Relaxed surfaces of Pd2TiMg (Fm-3m)

Miller indices refer to the conventional cell with roughly a = 6.3 Å. A slab's termination, or an adsorbate's site, needn't be the most stable one. Unless it was free, the lattice is the bulk crystal's, which may come from another functional.

A (110) slab (7 Mg, 14 Pd and 7 Ti atoms), relaxed in r2SCAN:
28
Lattice="4.4555 0 0 0 6.301 0 0 0 28.0665" pbc="T T F"
Mg 0 3.151 7.135
Ti 0 0 7.515
Pd 2.228 1.518 7.518
Pd 2.228 4.783 7.518
Ti 2.228 3.151 9.519
Pd 0 1.62 9.573
Pd 0 4.681 9.573
Mg 2.228 0 9.657
Ti 0 0 11.799
Pd 2.228 1.596 11.808
Mg 0 3.151 11.826
Pd 2.228 4.705 11.808
Mg 2.228 0 14.033
Pd 0 1.564 14.033
Ti 2.228 3.151 14.033
Pd 0 4.737 14.033
Mg 0 3.151 16.241
Ti 0 0 16.267
Pd 2.228 1.596 16.258
Pd 2.228 4.705 16.258
Mg 2.228 0 18.409
Pd 0 1.62 18.493
Ti 2.228 3.151 18.548
Pd 0 4.681 18.493
Pd 2.228 1.518 20.548
Pd 2.228 4.783 20.548
Ti 0 0 20.551
Mg 0 3.151 20.932

A (331) slab (16 Mg, 32 Pd and 16 Ti atoms), relaxed in r2SCAN:
64
Lattice="4.4555 0 0 0 19.421 0 0 0 26.2644" pbc="T T F"
Mg 0 3.087 7.42
Pd 0 11.17 7.938
Pd 2.228 1.524 8.054
Ti 0 0.08 8.295
Ti 2.228 9.814 8.306
Mg 2.228 6.6 8.538
Pd 0 8.295 8.556
Mg 0 16.341 8.577
Pd 2.228 17.998 8.62
Pd 0 5.096 9.296
Pd 2.228 14.86 9.286
Ti 2.228 3.62 9.547
Ti 0 13.353 9.567
Pd 2.228 11.969 9.668
Pd 0 2.076 9.996
Mg 0 10.299 10.32
Mg 2.228 0.501 10.423
Pd 2.228 8.662 10.584
Pd 0 18.307 10.648
Ti 0 7.191 10.868
Ti 2.228 16.817 10.912
Pd 2.228 5.72 11.276
Pd 0 15.342 11.36
Mg 0 4.143 11.737
Mg 2.228 13.809 11.718
Pd 2.228 2.625 12.077
Pd 0 12.318 12.06
Ti 2.228 10.753 12.347
Ti 0 0.966 12.462
Pd 0 9.205 12.763
Pd 2.228 18.816 12.843
Mg 2.228 7.707 13.107
Mg 0 17.336 13.158
Pd 0 6.227 13.421
Pd 2.228 15.838 13.501
Ti 2.228 4.656 13.803
Ti 0 14.29 13.917
Pd 0 2.996 14.187
Pd 2.228 12.725 14.204
Mg 2.228 1.479 14.528
Mg 0 11.234 14.547
Pd 2.228 9.701 14.904
Pd 0 19.323 14.988
Ti 0 8.226 15.353
Ti 2.228 17.852 15.396
Pd 2.228 6.736 15.617
Pd 0 16.381 15.681
Mg 0 5.12 15.841
Mg 2.228 14.744 15.944
Pd 2.228 3.545 16.268
Pd 0 13.074 16.597
Ti 0 2.002 16.718
Ti 2.228 11.69 16.698
Pd 2.228 0.526 16.969
Pd 0 10.183 16.978
Pd 0 7.045 17.644
Mg 2.228 8.702 17.687
Pd 2.228 16.748 17.709
Mg 0 18.443 17.727
Ti 2.228 5.542 17.969
Ti 0 15.229 17.958
Pd 0 4.098 18.211
Pd 2.228 13.873 18.326
Mg 2.228 2.535 18.845

A (111) slab (4 Mg, 8 Pd and 4 Ti atoms), relaxed in r2SCAN with the first 6 atoms held:
16
Lattice="4.4555 0 0 -2.2277 3.8586 0 0 0 28.3421" pbc="T T F"
Pd 0 0 11.897
Ti 0 2.572 12.807
Pd 2.228 1.286 13.716
Mg 0 0 14.626
Pd 0 2.572 15.535
Ti 2.228 1.286 16.445
Mg 0 2.572 7.345
Pd 2.228 1.286 8.442
Ti 0 0 9.136
Pd 0 2.572 10.082
Mg 2.228 1.286 11.032
Pd 0 0 17.328
Mg 0 2.572 18.218
Pd 2.228 1.286 19.402
Ti 0 0 19.965
Pd 0 2.572 20.75

A (221) slab (10 Mg, 20 Pd and 10 Ti atoms), relaxed in r2SCAN:
40
Lattice="4.4555 0 0 0 13.3665 0 0 0 25.2017" pbc="T T F"
Pd 2.228 1.423 7.636
Mg 2.228 6.758 7.875
Ti 0 0.132 8.149
Pd 0 5.268 8.608
Pd 2.228 11.999 8.571
Mg 0 10.327 8.711
Ti 2.228 3.818 8.949
Pd 0 2.414 9.309
Pd 2.228 8.9 9.58
Ti 0 7.443 9.952
Mg 2.228 0.814 10.091
Pd 0 12.58 10.539
Pd 2.228 5.983 10.565
Ti 2.228 11.116 10.985
Mg 0 4.499 11.102
Pd 2.228 3.043 11.533
Pd 0 9.695 11.517
Ti 0 1.493 12.025
Mg 2.228 8.202 12.087
Pd 0 6.762 12.582
Pd 2.228 13.287 12.619
Mg 0 11.848 13.115
Ti 2.228 5.191 13.177
Pd 0 3.641 13.669
Pd 2.228 10.355 13.684
Mg 2.228 2.184 14.1
Ti 0 8.933 14.216
Pd 0 0.7 14.636
Pd 2.228 7.47 14.663
Mg 0 5.87 15.111
Ti 2.228 12.606 15.25
Pd 0 11.15 15.621
Pd 2.228 4.269 15.893
Ti 0 2.865 16.252
Mg 2.228 9.723 16.491
Pd 2.228 1.416 16.594
Pd 0 8.051 16.63
Ti 2.228 6.551 17.053
Mg 0 13.292 17.326
Pd 0 5.26 17.566
